Relaxed surfaces of Ca2Pd2Sn (C2/c)

Miller indices refer to the conventional cell with roughly a = 10.2 Å, b = 5.7 Å, c = 8.0 Å, beta = 104.5°. A slab's termination, or an adsorbate's site, needn't be the most stable one. Unless it was free, the lattice is the bulk crystal's, which may come from another functional.

A (101) slab (16 Ca, 16 Pd and 8 Sn atoms), relaxed in r2SCAN:
40
Lattice="5.6868 0 0 0 14.3799 0 0 0 24.7569" pbc="T T F"
Pd 0.8 2.974 7.877
Ca 5.011 5.592 7.941
Pd 2.043 10.164 7.877
Ca 3.519 12.782 7.941
Sn 0.696 0.358 8.117
Sn 2.148 7.548 8.117
Ca 3.62 2.186 8.503
Ca 4.91 9.376 8.503
Pd 2.192 5.024 8.85
Pd 0.651 12.213 8.85
Pd 3.729 7.147 10.292
Pd 4.801 14.337 10.292
Ca 0.797 2.68 10.702
Ca 2.047 9.87 10.702
Sn 3.713 4.539 10.983
Sn 4.817 11.729 10.983
Ca 0.898 6.399 11.248
Ca 1.945 13.589 11.248
Pd 3.585 1.934 11.656
Pd 4.946 9.124 11.656
Pd 2.102 4.149 13.101
Pd 0.741 11.339 13.101
Ca 3.741 6.874 13.508
Ca 4.789 14.064 13.508
Sn 1.974 1.544 13.774
Sn 0.869 8.734 13.774
Ca 4.89 3.403 14.055
Ca 3.64 10.593 14.055
Pd 0.886 6.126 14.465
Pd 1.958 13.316 14.465
Pd 3.495 1.06 15.907
Pd 5.035 8.25 15.907
Ca 2.067 3.897 16.253
Ca 0.777 11.087 16.253
Sn 4.991 5.725 16.64
Sn 3.539 12.915 16.64
Ca 0.676 0.491 16.816
Ca 2.168 7.681 16.816
Pd 4.886 3.109 16.88
Pd 3.644 10.299 16.88

A (100) slab (12 Ca, 12 Pd and 6 Sn atoms), relaxed in r2SCAN:
30
Lattice="5.6868 0 0 0 8.2579 0 0 0 27.6618" pbc="T T F"
Ca 4.757 0.803 7.48
Ca 0.93 4.932 7.48
Pd 3.719 3.702 7.851
Pd 1.968 7.831 7.851
Sn 1.958 2.005 8.896
Sn 3.728 6.134 8.896
Pd 3.644 0.29 10.254
Pd 2.043 4.419 10.254
Ca 4.863 3.189 10.418
Ca 0.824 7.318 10.418
Ca 2.009 2.04 12.357
Ca 3.678 6.169 12.357
Pd 4.926 0.831 12.568
Pd 0.761 4.96 12.568
Sn 4.801 3.232 13.831
Sn 0.886 7.361 13.831
Pd 0.761 1.504 15.094
Pd 4.926 5.633 15.094
Ca 3.678 0.295 15.305
Ca 2.009 4.424 15.305
Ca 4.863 3.275 17.244
Ca 0.824 7.404 17.244
Pd 2.043 2.045 17.408
Pd 3.644 6.174 17.408
Sn 3.728 0.33 18.766
Sn 1.958 4.459 18.766
Pd 3.719 2.762 19.811
Pd 1.968 6.891 19.811
Ca 0.93 1.532 20.182
Ca 4.757 5.661 20.182

A (11-3) slab (20 Ca, 20 Pd and 10 Sn atoms), relaxed in r2SCAN:
50
Lattice="5.7525 0 0 1.3962 16.0333 0 0 0 26.0435" pbc="T T F"
Ca 6.6 10.176 7.738
Sn 3.681 12.118 7.823
Pd 2.329 7.486 7.871
Ca 6.558 13.976 8.027
Ca 5.168 2.96 8.197
Sn 2.224 4.863 8.236
Pd 0.962 0.457 8.285
Pd 3.633 0.467 8.272
Ca 5.192 6.732 8.461
Pd 3.758 9.597 8.638
Pd 5.309 11.843 9.97
Ca 3.722 14.534 10.192
Sn 5.164 0.372 10.402
Ca 2.298 2.151 10.389
Pd 3.837 4.745 10.424
Pd 0.779 4.775 10.517
Ca 2.393 7.448 10.686
Sn 5.325 9.264 10.779
Ca 2.468 11.1 10.931
Pd 6.669 13.834 11.167
Pd 1.076 0.038 12.495
Ca 5.247 2.831 12.623
Sn 2.385 4.7 12.689
Ca 5.24 6.476 12.86
Pd 1.086 9.062 13.043
Pd 3.792 9.136 13.001
Ca 5.391 11.722 13.184
Sn 2.493 13.498 13.354
Ca 5.384 15.366 13.42
Pd 2.407 2.126 13.549
Pd 3.962 4.364 14.876
Ca 2.411 7.098 15.113
Sn 5.306 8.934 15.264
Ca 2.485 10.749 15.357
Pd 4.099 13.423 15.527
Sn 4.071 1.792 15.641
Pd 6.794 13.453 15.619
Ca 1.184 0.014 15.655
Ca 1.156 3.664 15.851
Pd 5.322 6.354 16.074
Pd 1.121 8.601 17.406
Ca 5.439 11.466 17.583
Pd 2.52 1.707 17.758
Pd 5.602 1.697 17.772
Sn 2.654 13.335 17.807
Ca 5.463 15.238 17.846
Ca 4.073 4.222 18.017
Sn 1.197 6.08 18.22
Pd 2.549 10.712 18.172
Ca 4.031 8.022 18.305
